Relaxed point defects in Mg2CdTeSe2 (Cmc21)

Each is one defect in a periodic cell, named by the atoms that it adds and removes. Nearby atoms may have rearranged, and its site needn't be the most stable one. Unless it was free, the lattice is the bulk crystal's, which may come from another functional.

One Se vacancy (Cd8Mg16Se15Te8, charge -2), loosely relaxed in r2SCAN+rVV10:
47
Lattice="0 -7.4976 7.0644 0 -7.4976 -7.0644 13.0823 0 0" pbc="T T T"
Se 4.116 -9.897 -4.554
Se 8.797 -10.051 -4.472
Se 10.804 -6.267 -4.467
Te 6.552 -6.11 -4.398
Te 0.008 -9.841 -4.32
Mg 3.835 -5.211 -4.012
Cd 6.465 -8.859 -3.803
Mg 2.187 -8.165 -3.627
Mg 10.733 -8.612 -3.498
Cd 0.474 -5.912 -3.536
Mg 8.898 -4.908 -3.519
Se 4.148 -4.952 -1.203
Se 4.36 -12.392 -1.074
Se 8.855 -12.436 -0.959
Se 2.266 -8.662 -0.996
Te 6.548 -8.821 -0.936
Se 10.853 -8.692 -0.897
Se 8.786 -4.953 -0.928
Te 6.522 -1.34 -0.905
Se 10.799 -1.167 -0.939
Se 2.259 -1.078 -0.941
Te 0.176 -12.645 -0.794
Te 12.997 -4.967 -0.727
Cd 6.408 -6.069 -0.314
Cd 6.556 -13.593 -0.154
Mg 4.132 -2.593 -0.091
Cd 0.019 -2.272 -0.078
Mg 10.837 -13.777 0.046
Mg 4.195 -10.05 -0.037
Mg 8.876 -10.049 0.007
Cd 0.062 -9.911 -0.048
Mg 2.249 -6.28 -0.036
Mg 8.867 -2.561 0.009
Mg 10.754 -6.306 0.09
Mg 2.643 -13.779 0.4
Se 4.226 -10.111 2.537
Te 6.499 -6.118 2.548
Se 8.803 -10.009 2.584
Se 2.296 -6.309 2.552
Se 10.847 -6.333 2.67
Te 0.045 -10.197 2.764
Cd 6.466 -8.873 3.31
Cd 0.064 -5.084 3.411
Mg 4.184 -4.809 3.449
Mg 10.87 -8.764 3.543
Mg 2.266 -8.709 3.523
Mg 8.855 -4.956 3.528

One Se vacancy (Cd8Mg16Se15Te8, charge -1, atomic moments summing to 0.3 μB), relaxed in r2SCAN+rVV10:
47
Lattice="0 -7.4976 7.0644 0 -7.4976 -7.0644 13.0823 0 0" pbc="T T T"
Se 8.786 -10.053 -4.483
Se 4.114 -9.886 -4.514
Se 10.886 -6.261 -4.451
Te 13.056 -9.875 -4.384
Te 6.508 -6.121 -4.402
Cd 6.482 -8.865 -3.767
Cd 0.618 -5.725 -3.78
Mg 3.916 -5.071 -3.818
Mg 2.154 -8.312 -3.573
Mg 10.721 -8.625 -3.517
Mg 8.909 -4.93 -3.533
Se 4.179 -4.942 -1.13
Se 8.843 -12.461 -0.96
Se 4.312 -12.397 -0.999
Se 2.254 -8.646 -0.981
Se 10.807 -1.193 -0.954
Te 6.547 -8.824 -0.914
Se 10.839 -8.711 -0.923
Te 13.057 -5.056 -0.903
Se 8.804 -4.967 -0.944
Te 6.519 -1.347 -0.9
Se 2.246 -1.082 -0.893
Te 0.105 -12.609 -0.797
Cd 6.456 -6.081 -0.268
Cd 6.549 -13.608 -0.164
Cd 0.004 -2.373 -0.15
Cd 0.037 -9.873 -0.065
Mg 8.874 -10.074 0.004
Mg 4.196 -10.027 -0.023
Mg 2.272 -6.275 0.012
Mg 10.787 -6.317 0.031
Mg 4.147 -2.575 -0.047
Mg 8.865 -2.576 -0.004
Mg 10.803 -13.817 0.057
Mg 2.491 -13.739 0.306
Se 4.214 -10.06 2.557
Se 8.802 -10.028 2.579
Se 2.279 -6.284 2.586
Se 10.858 -6.334 2.618
Te 6.488 -6.115 2.588
Te 0.067 -10.17 2.74
Cd 6.491 -8.87 3.325
Cd 0.034 -5.095 3.424
Mg 10.853 -8.762 3.527
Mg 8.867 -4.961 3.52
Mg 4.171 -4.805 3.507
Mg 2.268 -8.67 3.568

One Te vacancy (Cd8Mg16Se16Te7, charge +2), loosely relaxed in r2SCAN+rVV10:
47
Lattice="0 -7.4976 7.0644 0 -7.4976 -7.0644 13.0823 0 0" pbc="T T T"
Se 4.284 -10.039 -4.466
Se 8.801 -10.042 -4.464
Se 2.307 -6.329 -4.503
Se 10.775 -6.329 -4.506
Cd 0 -5.148 -4.469
Te 0.001 -9.944 -4.389
Te 6.541 -6.15 -4.425
Cd 6.543 -8.852 -3.695
Mg 4.232 -4.891 -3.581
Mg 8.851 -4.893 -3.579
Mg 2.346 -8.695 -3.519
Mg 10.738 -8.695 -3.521
Se 4.317 -12.451 -0.987
Se 8.766 -12.453 -0.987
Se 10.849 -8.734 -0.951
Se 4.229 -4.906 -1.004
Se 8.854 -4.907 -1.002
Se 2.329 -1.209 -0.956
Se 10.757 -1.213 -0.956
Te 6.543 -8.785 -0.884
Se 2.236 -8.731 -0.949
Te 6.543 -1.362 -0.932
Te 0 -12.622 -0.816
Cd 6.541 -6.045 -0.266
Cd 6.541 -13.666 -0.17
Cd 0.002 -9.879 -0.05
Mg 2.431 -13.817 -0.021
Mg 10.65 -13.821 -0.023
Mg 4.244 -10.102 -0.036
Mg 8.84 -10.104 -0.036
Cd 0.003 -1.759 0.005
Mg 4.263 -2.572 0.059
Mg 8.822 -2.574 0.061
Mg 2.839 -6.593 0.191
Mg 10.242 -6.597 0.189
Se 4.273 -10.027 2.527
Se 8.812 -10.029 2.529
Se 2.269 -6.293 2.614
Se 10.813 -6.295 2.612
Te 6.539 -6.161 2.562
Te 0.001 -9.912 2.777
Cd 6.543 -8.868 3.315
Cd -0.001 -5.157 3.392
Mg 2.375 -8.687 3.543
Mg 10.709 -8.689 3.543
Mg 4.259 -4.912 3.532
Mg 8.821 -4.915 3.532

One Te vacancy (Cd8Mg16Se16Te7, charge -2), relaxed in r2SCAN+rVV10:
47
Lattice="0 -7.4976 7.0644 0 -7.4976 -7.0644 13.0823 0 0" pbc="T T T"
Se 4.302 -10.038 -4.566
Te 0.051 -9.88 -4.564
Se 2.349 -6.295 -4.57
Se 8.895 -10.019 -4.473
Te 6.599 -6.122 -4.489
Se 11.026 -6.186 -4.318
Cd 6.576 -8.862 -3.786
Mg 2.339 -8.642 -3.605
Mg 4.224 -4.907 -3.616
Mg 8.955 -4.931 -3.567
Mg 10.892 -8.605 -3.518
Cd 0.39 -5.201 -2.591
Se 4.26 -12.44 -1.075
Se 2.245 -8.696 -1.002
Se 8.651 -4.962 -1
Se 4.213 -4.906 -1.031
Se 2.166 -1.243 -1.037
Te 0.047 -12.579 -0.887
Se 8.912 -12.39 -0.914
Te 6.564 -8.86 -0.938
Se 10.934 -8.52 -0.902
Te 6.552 -1.322 -0.895
Se 10.799 -1.142 -0.913
Mg 2.028 -6.173 -0.396
Cd 6.568 -13.559 -0.27
Cd 6.413 -6.138 -0.209
Mg 4.196 -10.065 -0.058
Cd 12.129 -3.576 -0.076
Mg 4.128 -2.488 -0.108
Mg 2.371 -13.929 -0.048
Mg 8.972 -9.96 -0.012
Cd 0.023 -9.907 -0.021
Mg 10.801 -6.032 -0.008
Mg 8.912 -2.584 -0.02
Mg 10.854 -13.816 0.165
Se 2.164 -6.259 2.307
Se 4.275 -9.99 2.515
Se 8.856 -10.013 2.564
Se 10.833 -6.323 2.589
Te 6.555 -6.131 2.638
Te 0.018 -10.105 2.796
Cd 6.563 -8.873 3.339
Cd 13.075 -5.033 3.375
Mg 4.126 -4.945 3.387
Mg 2.26 -8.607 3.491
Mg 10.844 -8.684 3.602
Mg 8.93 -4.916 3.559

One Te vacancy (Cd8Mg16Se16Te7, charge +1, atomic moments summing to 0.5 μB), relaxed in r2SCAN+rVV10:
47
Lattice="0 -7.4976 7.0644 0 -7.4976 -7.0644 13.0823 0 0" pbc="T T T"
Cd 13.08 -5.215 -4.65
Se 4.278 -10.051 -4.452
Se 8.808 -10.052 -4.453
Se 2.357 -6.341 -4.475
Se 10.721 -6.342 -4.479
Te 0.002 -9.992 -4.428
Te 6.541 -6.166 -4.44
Cd 6.544 -8.868 -3.706
Mg 4.249 -4.896 -3.567
Mg 8.832 -4.896 -3.565
Mg 2.294 -8.721 -3.53
Mg 10.792 -8.723 -3.532
Se 4.306 -12.46 -0.986
Se 8.773 -12.457 -0.987
Se 2.253 -8.737 -0.952
Se 10.832 -8.739 -0.955
Se 4.25 -4.9 -0.994
Se 8.831 -4.904 -0.991
Se 2.386 -1.227 -1.01
Se 10.696 -1.226 -1.013
Te 6.542 -8.784 -0.893
Te 6.544 -1.372 -0.912
Te -0.001 -12.638 -0.737
Cd 6.541 -13.669 -0.192
Cd 6.539 -6.044 -0.242
Cd 0.002 -9.868 -0.059
Mg 2.453 -13.887 0.002
Mg 10.625 -13.886 -0.001
Mg 4.248 -10.11 -0.049
Mg 8.837 -10.109 -0.047
Mg 4.246 -2.562 0.066
Mg 8.84 -2.565 0.064
Mg 2.858 -6.6 0.186
Mg 10.233 -6.599 0.182
Cd -0.001 -1.089 0.19
Se 4.295 -10.046 2.508
Se 8.788 -10.047 2.511
Se 2.276 -6.321 2.601
Se 10.812 -6.317 2.597
Te 6.541 -6.164 2.591
Te 0 -9.952 2.771
Cd 6.541 -8.875 3.335
Cd 0.004 -5.146 3.432
Mg 2.379 -8.715 3.523
Mg 10.703 -8.71 3.52
Mg 4.234 -4.933 3.532
Mg 8.849 -4.935 3.53

One Te vacancy (Cd8Mg16Se16Te7, charge -1, atomic moments summing to 0.4 μB), relaxed in r2SCAN+rVV10:
47
Lattice="0 -7.4976 7.0644 0 -7.4976 -7.0644 13.0823 0 0" pbc="T T T"
Te 0.005 -9.955 -4.628
Se 4.281 -10.025 -4.545
Se 8.855 -10.004 -4.467
Se 2.261 -6.275 -4.477
Te 6.59 -6.11 -4.469
Se 11.034 -6.202 -4.308
Cd 6.546 -8.84 -3.753
Mg 2.28 -8.681 -3.627
Mg 4.218 -4.898 -3.606
Mg 8.954 -4.916 -3.56
Mg 10.868 -8.641 -3.537
Cd 0.257 -5.117 -2.791
Se 4.218 -12.456 -1.023
Se 2.195 -8.67 -1.023
Se 4.239 -4.909 -1.019
Se 8.763 -4.916 -0.977
Se 2.089 -1.3 -0.972
Te 0.03 -12.594 -0.879
Se 8.929 -12.435 -0.914
Te 6.551 -8.847 -0.911
Se 10.931 -8.548 -0.929
Te 6.518 -1.298 -0.909
Se 10.861 -1.241 -0.912
Cd 6.559 -13.54 -0.253
Mg 2.133 -6.196 -0.299
Cd 12.554 -3.485 -0.323
Cd 6.492 -6.117 -0.193
Mg 4.163 -10.047 -0.056
Mg 4.126 -2.496 -0.082
Mg 2.315 -13.943 0.004
Mg 8.962 -9.994 -0.023
Cd 0.007 -9.918 -0.044
Mg 10.855 -6.082 -0.036
Mg 8.862 -2.526 -0.004
Mg 10.868 -13.875 0.159
Se 2.194 -6.273 2.355
Se 4.25 -9.987 2.524
Se 10.846 -6.293 2.547
Se 8.843 -10.009 2.556
Te 6.552 -6.111 2.646
Te 0.004 -10.043 2.774
Cd 6.548 -8.86 3.317
Cd 0.011 -5.075 3.396
Mg 4.137 -4.926 3.435
Mg 2.272 -8.615 3.542
Mg 10.804 -8.66 3.583
Mg 8.927 -4.904 3.554

One Mg vacancy (Cd8Mg15Se16Te8, charge -2), loosely relaxed in r2SCAN+rVV10:
47
Lattice="0 -7.4976 7.0644 0 -7.4976 -7.0644 13.0823 0 0" pbc="T T T"
Se 2.291 -6.304 -4.576
Se 4.244 -10.042 -4.506
Se 8.804 -10.033 -4.482
Se 10.832 -6.273 -4.503
Te 0 -9.926 -4.435
Te 6.54 -6.13 -4.424
Cd 6.496 -8.854 -3.733
Cd 0.122 -5.169 -3.731
Mg 10.784 -8.656 -3.557
Mg 2.31 -8.586 -3.54
Mg 4.129 -4.953 -3.548
Mg 8.879 -4.928 -3.543
Se 4.19 -12.502 -0.951
Se 2.25 -8.723 -0.955
Se 10.814 -8.706 -0.972
Se 8.816 -4.952 -0.954
Se 4.26 -4.94 -0.955
Se 2.276 -1.096 -0.958
Se 8.827 -12.464 -0.945
Te 6.525 -8.842 -0.89
Te 13.069 -5.087 -0.885
Te 6.542 -1.333 -0.862
Se 10.827 -1.203 -0.947
Te 0.196 -12.705 -0.805
Cd 6.441 -13.544 -0.23
Cd 13.07 -10.03 -0.233
Cd 6.519 -6.115 -0.178
Cd 0.122 -2.332 -0.234
Mg 10.874 -13.766 -0.044
Mg 4.181 -10.172 -0.037
Mg 8.867 -10.076 -0.015
Mg 2.312 -6.344 -0.004
Mg 10.771 -6.333 0.013
Mg 8.876 -2.557 0.001
Mg 4.118 -2.52 -0.039
Se 4.26 -10.043 2.559
Se 8.807 -10.028 2.573
Te 13.076 -9.911 2.624
Se 2.273 -6.292 2.555
Se 10.821 -6.285 2.587
Te 6.538 -6.145 2.65
Cd 6.506 -8.88 3.379
Mg 10.778 -8.671 3.547
Cd 0.023 -5.115 3.509
Mg 8.874 -4.92 3.549
Mg 2.315 -8.667 3.592
Mg 4.189 -4.904 3.607

One Mg vacancy (Cd8Mg15Se16Te8, charge -1, atomic moments summing to 0.6 μB), relaxed in r2SCAN+rVV10:
47
Lattice="0 -7.4976 7.0644 0 -7.4976 -7.0644 13.0823 0 0" pbc="T T T"
Se 2.237 -6.272 -4.655
Se 4.236 -10.017 -4.531
Se 8.793 -10.036 -4.474
Se 10.834 -6.292 -4.454
Te 0.001 -9.945 -4.391
Te 6.518 -6.118 -4.434
Cd 6.491 -8.841 -3.74
Cd 0.105 -5.178 -3.671
Mg 2.312 -8.561 -3.588
Mg 4.102 -4.939 -3.588
Mg 10.764 -8.683 -3.524
Mg 8.861 -4.929 -3.53
Se 4.175 -12.48 -0.962
Se 2.305 -8.693 -0.997
Se 4.24 -4.884 -0.99
Te 0.176 -12.7 -0.863
Se 8.873 -12.486 -0.933
Te 6.548 -8.828 -0.897
Se 10.867 -8.766 -0.938
Te 13.066 -5.113 -0.85
Se 8.818 -4.981 -0.945
Te 6.53 -1.327 -0.88
Se 10.822 -1.252 -0.936
Se 2.186 -1.011 -0.941
Cd 6.445 -13.559 -0.226
Cd 0.102 -9.926 -0.153
Cd 6.489 -6.092 -0.192
Cd 0.099 -2.372 -0.206
Mg 4.091 -2.455 -0.052
Mg 10.831 -13.879 0.041
Mg 4.218 -10.144 -0.037
Mg 8.871 -10.09 0.002
Mg 10.763 -6.37 0.029
Mg 2.345 -6.323 -0.023
Mg 8.849 -2.59 0.01
Se 2.337 -6.31 2.537
Se 4.244 -10.026 2.556
Se 8.795 -10.036 2.581
Se 10.838 -6.297 2.613
Te 6.543 -6.138 2.643
Te 13.075 -9.929 2.659
Cd 6.498 -8.87 3.362
Cd 0.093 -5.174 3.35
Mg 2.309 -8.668 3.599
Mg 10.757 -8.689 3.554
Mg 4.219 -4.87 3.589
Mg 8.875 -4.92 3.552

One Cd vacancy (Cd7Mg16Se16Te8, charge -2), loosely relaxed in r2SCAN+rVV10:
47
Lattice="0 -7.4976 7.0644 0 -7.4976 -7.0644 13.0823 0 0" pbc="T T T"
Se 4.26 -10.045 -4.487
Se 8.818 -10.047 -4.485
Se 2.199 -6.262 -4.467
Se 10.871 -6.264 -4.471
Te -0.001 -9.909 -4.439
Te 6.536 -6.109 -4.375
Cd 6.539 -8.851 -3.732
Mg 2.309 -8.585 -3.559
Mg 10.769 -8.586 -3.56
Mg 4.108 -4.952 -3.555
Mg 8.964 -4.954 -3.554
Te 13.079 -5.112 -1.141
Se 4.251 -12.459 -0.95
Se 2.26 -8.704 -0.961
Se 10.817 -8.704 -0.962
Se 4.257 -4.96 -0.952
Se 8.817 -4.962 -0.95
Se 2.249 -1.195 -0.971
Se 10.826 -1.198 -0.973
Te 13.079 -12.582 -0.903
Se 8.82 -12.459 -0.949
Te 6.54 -8.857 -0.883
Te 6.539 -1.342 -0.866
Cd 6.536 -6.114 -0.184
Cd 13.08 -2.526 -0.205
Cd 6.535 -13.601 -0.14
Mg 4.18 -10.07 0.016
Mg 8.897 -10.071 0.018
Cd 13.08 -9.864 -0.033
Mg 2.198 -6.283 -0.045
Mg 10.876 -6.284 -0.045
Mg 4.173 -2.573 -0.011
Mg 8.903 -2.575 -0.009
Mg 2.294 -13.842 0.096
Mg 10.778 -13.844 0.093
Se 2.262 -6.295 2.547
Se 10.813 -6.295 2.546
Se 4.252 -10.024 2.59
Se 8.823 -10.026 2.591
Te -0.001 -10.115 2.709
Te 6.538 -6.153 2.659
Cd 6.538 -8.894 3.36
Cd 13.079 -5.109 3.365
Mg 2.19 -8.697 3.495
Mg 10.886 -8.699 3.493
Mg 4.184 -4.929 3.538
Mg 8.891 -4.931 3.539

One Cd vacancy (Cd7Mg16Se16Te8, charge -1, atomic moments summing to 0.6 μB), relaxed in r2SCAN+rVV10:
47
Lattice="0 -7.4976 7.0644 0 -7.4976 -7.0644 13.0823 0 0" pbc="T T T"
Se 4.242 -10.055 -4.478
Se 8.83 -10.061 -4.471
Te 13.079 -9.924 -4.419
Se 10.899 -6.255 -4.403
Se 2.176 -6.249 -4.414
Te 6.539 -6.14 -4.418
Cd 6.536 -8.874 -3.742
Mg 4.147 -4.963 -3.574
Mg 8.928 -4.968 -3.564
Mg 2.307 -8.597 -3.545
Mg 10.764 -8.604 -3.538
Te 13.078 -4.909 -1.239
Se 4.24 -12.45 -0.971
Se 8.839 -12.452 -0.962
Se 4.282 -4.946 -0.974
Se 8.793 -4.948 -0.965
Se 2.286 -1.163 -0.954
Te 13.079 -12.67 -0.887
Te 6.54 -8.852 -0.896
Se 2.196 -8.719 -0.93
Se 10.881 -8.724 -0.924
Te 6.539 -1.34 -0.871
Se 10.787 -1.164 -0.948
Cd 6.538 -13.591 -0.183
Cd 6.536 -6.132 -0.164
Cd 13.079 -2.333 -0.158
Mg 2.243 -6.268 -0.15
Mg 10.833 -6.271 -0.143
Mg 4.185 -10.061 -0.003
Mg 8.892 -10.064 0.005
Cd 0 -10.019 -0.031
Mg 4.195 -2.572 0.005
Mg 8.879 -2.575 0.013
Mg 2.341 -13.829 0.146
Mg 10.738 -13.831 0.155
Se 2.212 -6.318 2.463
Se 10.861 -6.325 2.47
Se 4.258 -10.037 2.572
Se 8.817 -10.042 2.579
Te 6.538 -6.155 2.666
Te 13.078 -10.151 2.853
Cd 6.538 -8.895 3.358
Cd 13.077 -5.121 3.381
Mg 2.273 -8.685 3.528
Mg 10.799 -8.69 3.536
Mg 4.152 -4.954 3.51
Mg 8.922 -4.959 3.519

One interstitial Se atom (Cd8Mg16Se17Te8, charge -2), loosely relaxed in r2SCAN+rVV10:
49
Lattice="0 -7.4976 7.0644 0 -7.4976 -7.0644 13.0823 0 0" pbc="T T T"
Se 4.31 -7.644 -5.398
Se 8.71 -9.979 -4.477
Se 10.776 -6.28 -4.53
Te 0.029 -9.85 -4.378
Se 1.789 -6.081 -4.297
Te 6.901 -5.906 -4.222
Cd 6.275 -8.849 -3.878
Mg 2.537 -8.625 -3.757
Mg 4.191 -5.259 -3.778
Mg 10.717 -8.644 -3.562
Cd 12.784 -4.881 -3.533
Mg 9.116 -4.702 -3.413
Se 2.29 -8.692 -1.1
Se 4.228 -4.864 -1.102
Se 2.186 -1.274 -1.073
Se 8.759 -12.446 -0.978
Te 6.497 -8.82 -1.002
Se 10.806 -8.685 -0.988
Te 6.555 -1.401 -1.007
Te 0.117 -12.636 -0.885
Se 4.278 -12.545 -0.921
Se 8.838 -4.927 -0.863
Se 10.78 -1.148 -0.931
Te 13.009 -5.063 -0.744
Cd 0.04 -9.894 -0.285
Cd 6.426 -6.074 -0.293
Mg 4.19 -10.12 -0.126
Mg 8.825 -10.056 -0.08
Mg 2.37 -6.315 -0.116
Cd 13.05 -2.329 -0.125
Mg 10.773 -13.72 -0.038
Mg 8.837 -2.538 0.03
Cd 6.507 -13.717 0.057
Mg 10.722 -6.347 0.093
Mg 4.176 -2.453 0.21
Mg 2.436 -13.988 0.256
Se 4.228 -10.228 2.454
Se 8.92 -9.929 2.496
Se 2.212 -6.523 2.472
Te 6.591 -6.358 2.55
Te 12.923 -9.785 2.554
Se 10.812 -6.125 2.644
Se 4.183 -3.164 2.71
Cd 6.501 -9.095 3.258
Cd 0.13 -5.084 3.353
Mg 2.279 -8.89 3.453
Mg 8.748 -4.873 3.52
Mg 10.714 -8.477 3.57
Mg 4.209 -5.426 3.635

One interstitial Se atom (Cd8Mg16Se17Te8, charge -1, atomic moments summing to 0.6 μB), loosely relaxed in r2SCAN+rVV10:
49
Lattice="0 -7.4976 7.0644 0 -7.4976 -7.0644 13.0823 0 0" pbc="T T T"
Se 4.328 -7.411 -5.22
Se 10.716 -6.329 -4.55
Se 8.751 -10.03 -4.497
Te 0.041 -9.873 -4.382
Te 6.872 -6.07 -4.369
Se 1.729 -6.141 -4.333
Cd 6.347 -8.98 -3.812
Mg 2.497 -8.621 -3.658
Mg 4.122 -5.204 -3.721
Cd 12.705 -4.927 -3.57
Mg 10.736 -8.689 -3.548
Mg 9.077 -4.772 -3.416
Se 4.231 -4.868 -1.092
Se 8.834 -12.417 -1.017
Te 6.507 -8.822 -0.97
Se 2.294 -8.688 -1.049
Se 10.812 -8.685 -0.978
Te 6.55 -1.369 -0.958
Se 2.234 -1.212 -0.999
Se 10.795 -1.174 -0.955
Te 0.106 -12.613 -0.897
Se 4.306 -12.508 -0.95
Se 8.8 -4.945 -0.892
Te 13.018 -5.048 -0.787
Cd 0.032 -9.885 -0.257
Cd 6.418 -6.085 -0.263
Mg 10.798 -13.757 -0.061
Cd 6.597 -13.638 -0.139
Mg 4.199 -10.105 -0.085
Mg 8.845 -10.049 -0.058
Mg 2.355 -6.304 -0.099
Cd 13.073 -2.324 -0.127
Mg 8.855 -2.549 0.012
Mg 10.729 -6.337 0.057
Mg 2.426 -13.882 0.214
Mg 4.202 -2.45 0.161
Se 4.22 -10.221 2.491
Se 8.846 -10 2.524
Se 2.211 -6.498 2.484
Te 12.957 -9.818 2.582
Te 6.571 -6.331 2.574
Se 10.816 -6.2 2.609
Se 4.191 -3.056 2.663
Cd 6.468 -9.051 3.3
Cd 0.089 -5.105 3.341
Mg 2.29 -8.85 3.504
Mg 10.701 -8.554 3.545
Mg 8.794 -4.915 3.486
Mg 4.191 -5.345 3.596

One interstitial Te atom (Cd8Mg16Se16Te9, charge -2), loosely relaxed in r2SCAN+rVV10:
49
Lattice="0 -7.4976 7.0644 0 -7.4976 -7.0644 13.0823 0 0" pbc="T T T"
Te 4.478 -7.655 -5.286
Se 8.686 -10 -4.482
Se 10.737 -6.266 -4.546
Te 13.025 -9.828 -4.4
Se 1.804 -6.086 -4.337
Te 6.968 -5.67 -4.149
Cd 6.243 -9.13 -3.757
Mg 2.429 -8.677 -3.704
Mg 4.222 -5.174 -3.735
Mg 10.651 -8.614 -3.563
Cd 12.779 -4.933 -3.581
Mg 9.208 -4.559 -3.394
Se 2.274 -8.704 -1.078
Se 4.232 -4.911 -1.093
Se 2.194 -1.274 -1.051
Se 8.79 -12.437 -1.009
Te 6.501 -8.846 -0.969
Se 10.807 -8.665 -1.001
Te 6.544 -1.381 -1.047
Te 0.097 -12.609 -0.91
Se 4.308 -12.562 -0.927
Se 10.782 -1.146 -0.932
Te 13.038 -5.07 -0.783
Se 8.894 -4.898 -0.848
Cd 6.496 -6.066 -0.358
Cd 0.022 -9.874 -0.271
Mg 4.174 -10.146 -0.127
Mg 8.854 -10.06 -0.084
Mg 2.364 -6.333 -0.091
Cd 13.048 -2.345 -0.146
Mg 10.78 -13.725 -0.044
Mg 8.807 -2.509 0.021
Cd 6.599 -13.65 0.141
Mg 10.758 -6.34 0.097
Mg 2.38 -13.936 0.192
Mg 4.167 -2.569 0.168
Se 4.206 -10.19 2.449
Se 8.978 -9.821 2.464
Se 2.161 -6.579 2.478
Te 6.573 -6.359 2.508
Te 12.909 -9.818 2.563
Se 10.835 -6.092 2.635
Se 3.97 -3.276 2.684
Cd 6.528 -9.125 3.239
Cd 0.149 -5.048 3.326
Mg 2.245 -8.921 3.473
Mg 8.733 -4.903 3.489
Mg 10.759 -8.424 3.579
Mg 4.18 -5.507 3.637

One interstitial Te atom (Cd8Mg16Se16Te9, charge -1, atomic moments summing to 0.6 μB), loosely relaxed in r2SCAN+rVV10:
49
Lattice="0 -7.4976 7.0644 0 -7.4976 -7.0644 13.0823 0 0" pbc="T T T"
Te 4.996 -7.407 -4.878
Se 8.765 -10.083 -4.55
Se 10.612 -6.342 -4.508
Se 1.864 -6.135 -4.37
Te 0.014 -9.772 -4.323
Mg 4.082 -4.93 -3.66
Cd 6.356 -9.459 -3.631
Mg 2.516 -8.567 -3.624
Cd 12.737 -5.027 -3.648
Mg 10.675 -8.701 -3.509
Mg 8.971 -4.716 -3.473
Se 8.898 -12.486 -1.104
Se 4.256 -4.972 -1.07
Te 6.549 -1.462 -1.058
Se 4.233 -12.564 -1.004
Se 10.767 -8.776 -0.954
Se 2.309 -8.74 -1.039
Te 0.093 -12.644 -0.852
Te 6.534 -8.948 -0.884
Se 8.784 -5.027 -0.947
Se 2.237 -1.262 -0.885
Se 10.829 -1.21 -0.886
Te 13.021 -5.098 -0.85
Cd 6.596 -13.714 -0.37
Cd 0.028 -9.89 -0.253
Cd 6.455 -6.189 -0.251
Mg 2.319 -6.365 -0.095
Mg 8.845 -2.618 -0.054
Mg 10.796 -13.802 -0.008
Mg 4.178 -10.181 0.007
Mg 10.74 -6.405 0.005
Cd 13.066 -2.413 -0.046
Mg 8.841 -10.196 0.084
Mg 4.234 -2.605 0.065
Mg 2.427 -13.935 0.214
Te 6.706 -12.3 2.148
Se 2.078 -6.438 2.48
Se 10.888 -6.159 2.547
Se 3.987 -9.953 2.561
Te 12.949 -9.884 2.591
Se 9.045 -9.811 2.619
Te 6.539 -6.336 2.585
Se 4.009 -3.084 2.578
Cd 6.484 -9.15 3.178
Cd 0.054 -4.977 3.402
Mg 8.837 -4.968 3.417
Mg 4.109 -5.371 3.541
Mg 2.096 -8.699 3.622
Mg 10.875 -8.436 3.639

One interstitial Mg atom (Cd8Mg17Se16Te8, charge +1, atomic moments summing to 0.4 μB), loosely relaxed in r2SCAN+rVV10:
49
Lattice="0 -7.4976 7.0644 0 -7.4976 -7.0644 13.0823 0 0" pbc="T T T"
Mg 4.483 -7.594 -5.709
Se 8.834 -10.073 -4.504
Se 4.269 -9.956 -4.53
Te 13.032 -9.921 -4.464
Se 2.27 -6.34 -4.531
Se 10.782 -6.308 -4.495
Te 6.54 -6.184 -4.438
Cd 13.035 -5.125 -3.673
Cd 6.664 -8.959 -3.55
Mg 2.195 -8.713 -3.464
Mg 10.749 -8.674 -3.522
Mg 4.169 -4.902 -3.511
Mg 8.899 -4.915 -3.508
Se 4.262 -12.4 -1.009
Se 8.859 -12.429 -0.978
Se 10.773 -8.697 -0.965
Se 4.26 -5.074 -0.967
Se 8.777 -4.968 -0.959
Se 2.185 -1.277 -0.985
Se 10.747 -1.209 -0.97
Te 13.048 -12.59 -0.912
Se 2.216 -8.743 -0.929
Te 13.063 -5.14 -0.87
Te 6.49 -1.346 -0.851
Te 6.519 -8.883 -0.799
Cd 6.592 -13.523 -0.335
Cd 13.011 -9.878 -0.152
Cd 12.996 -2.41 -0.234
Mg 2.271 -13.832 -0.113
Cd 6.559 -6.157 -0.135
Mg 4.125 -2.72 -0.116
Mg 10.757 -13.852 0.008
Mg 4.158 -10.083 0.035
Mg 8.884 -10.078 0.036
Mg 2.283 -6.381 0.031
Mg 10.731 -6.333 -0.005
Mg 8.837 -2.593 -0.007
Se 8.772 -10.06 2.596
Se 4.255 -10.042 2.603
Te 13.059 -9.915 2.648
Se 2.249 -6.274 2.59
Se 10.789 -6.332 2.555
Te 6.517 -6.13 2.676
Cd 13.03 -5.133 3.331
Cd 6.521 -8.858 3.369
Mg 2.29 -8.667 3.521
Mg 10.733 -8.692 3.534
Mg 4.187 -4.897 3.513
Mg 8.888 -4.943 3.517
